Relaxed structures: PtCuPS2

One point defect at a time was put into PtCuPS2: S vacancy (next to 2 Cu and 2 Pt); P-on-S antisite (next to 2 Cu and 2 Pt). The perfect cell has 30 atoms. Its lattice was held, and the atoms relaxed.

A neutral S vacancy (next to 2 Cu and 2 Pt) in PtCuPS2 (Cmc21), 30-atom cell, relaxed in r2SCAN:
29
Lattice="3.6839 0 -5.7344 7.3678 0 5.7344 -5.5259 -7.8528 0" pbc="T T T"
S 1.894 -1.891 -4.976
P 0.004 -4.222 -3.368
Cu 1.82 -7.047 -2.865
Cu -1.816 -7.059 -2.847
Pt 1.86 -2.876 -2.755
S 3.68 -1.322 -2.169
S 0.01 -5.936 -2.081
S 3.643 -5.918 -2.096
P 1.841 -3.674 -0.492
P -1.854 -3.616 -0.518
P 5.542 -3.61 -0.524
Cu 0.019 -0.754 -0.061
Cu 7.379 -1.103 -0.003
Cu 3.652 -0.781 -0.005
Pt 7.371 -4.985 0.115
Pt 0.019 -4.947 0.11
Pt 3.666 -4.941 0.104
S -1.818 -6.524 0.697
S 5.506 -6.519 0.712
S 1.827 -1.913 0.724
S 5.489 -1.88 0.751
P 0.033 -4.219 2.334
P 3.65 -4.205 2.321
Pt 5.508 -2.855 2.965
Pt 1.846 -2.835 2.967
Cu 1.828 -7.064 3.36
S 7.372 -1.364 3.512
S 3.687 -1.295 3.548
S 3.705 -5.917 3.588

A neutral S vacancy (next to 2 Cu and 2 Pt) in PtCuPS2 (Cmc21), 30-atom cell, relaxed in PBEsol:
29
Lattice="3.68 0 -5.693 7.3601 0 5.693 -5.5201 -7.751 0" pbc="T T T"
S 1.898 -1.841 -4.935
P 0.004 -4.161 -3.355
Cu -1.817 -6.953 -2.813
Cu 1.821 -6.947 -2.838
Pt 1.861 -2.831 -2.743
S 0.01 -5.883 -2.065
S 3.637 -5.862 -2.076
S 3.676 -1.31 -2.148
P -1.85 -3.574 -0.522
P 1.838 -3.636 -0.502
P 5.535 -3.569 -0.53
Cu 0.018 -0.749 -0.059
Cu 7.372 -1.094 0.01
Cu 3.646 -0.783 0.007
Pt 0.013 -4.896 0.099
Pt 3.667 -4.888 0.095
Pt 7.363 -4.928 0.107
S -1.817 -6.432 0.694
S 5.499 -6.425 0.714
S 1.821 -1.867 0.719
S 5.48 -1.83 0.752
P 0.034 -4.158 2.306
P 3.647 -4.142 2.294
Pt 1.843 -2.787 2.936
Pt 5.502 -2.81 2.936
Cu 1.828 -6.967 3.358
S 7.366 -1.36 3.488
S 3.683 -1.287 3.529
S 3.703 -5.858 3.568

A neutral P-on-S antisite (next to 2 Cu and 2 Pt) in PtCuPS2 (Cmc21), 30-atom cell, relaxed in r2SCAN:
30
Lattice="3.6839 0 -5.7344 7.3678 0 5.7344 -5.5259 -7.8528 0" pbc="T T T"
P -0.009 -4.219 -3.374
P 3.702 -4.226 -3.377
Cu -1.846 -7.072 -2.845
Cu 1.844 -7.057 -2.85
Pt 1.845 -2.878 -2.748
S 3.683 -1.337 -2.151
S 3.703 -5.961 -2.124
S -0.005 -5.944 -2.114
S 7.365 -1.305 -2.114
P 1.847 -3.655 -0.499
P -1.858 -3.632 -0.509
P 5.536 -3.626 -0.506
Cu -0.004 -0.806 0.046
Cu 3.685 -0.796 0.024
Pt 0.014 -4.993 0.117
Pt 3.674 -4.993 0.126
Pt 7.364 -4.991 0.109
Cu 7.365 -0.717 0.088
S -1.842 -6.53 0.707
P 1.846 -6.454 0.686
S 5.523 -6.536 0.713
S 1.846 -1.92 0.749
S 5.533 -1.903 0.755
S 9.196 -1.914 0.762
P 3.674 -4.212 2.359
Cu 1.85 -7.113 2.812
Pt 1.85 -2.855 2.987
Pt 5.513 -2.855 2.985
S 3.677 -5.946 3.611
S 7.369 -1.348 3.605

A neutral P-on-S antisite (next to 2 Cu and 2 Pt) in PtCuPS2 (Cmc21), 30-atom cell, relaxed in PBEsol:
30
Lattice="3.68 0 -5.693 7.3601 0 5.693 -5.5201 -7.751 0" pbc="T T T"
P -0.01 -4.156 -3.362
P 3.698 -4.165 -3.364
Cu -1.843 -6.966 -2.812
Cu 1.842 -6.951 -2.817
Pt 1.844 -2.831 -2.737
S -0.004 -5.889 -2.095
S 3.699 -5.906 -2.104
S 3.679 -1.324 -2.131
S 7.358 -1.294 -2.096
P -1.856 -3.591 -0.518
P 1.844 -3.616 -0.509
P 5.53 -3.585 -0.514
Cu 3.679 -0.797 0.035
Pt 0.008 -4.935 0.105
Pt 3.674 -4.935 0.113
Pt 7.357 -4.936 0.1
Cu -0.004 -0.806 0.055
Cu 7.36 -0.734 0.093
S -1.842 -6.44 0.708
P 1.843 -6.371 0.692
S 5.518 -6.444 0.714
S 1.842 -1.875 0.746
S 5.526 -1.855 0.752
S 9.188 -1.866 0.76
P 3.67 -4.15 2.329
Cu 1.85 -7.006 2.823
Pt 1.848 -2.808 2.956
Pt 5.507 -2.807 2.953
S 3.675 -5.89 3.587
S 7.362 -1.337 3.583
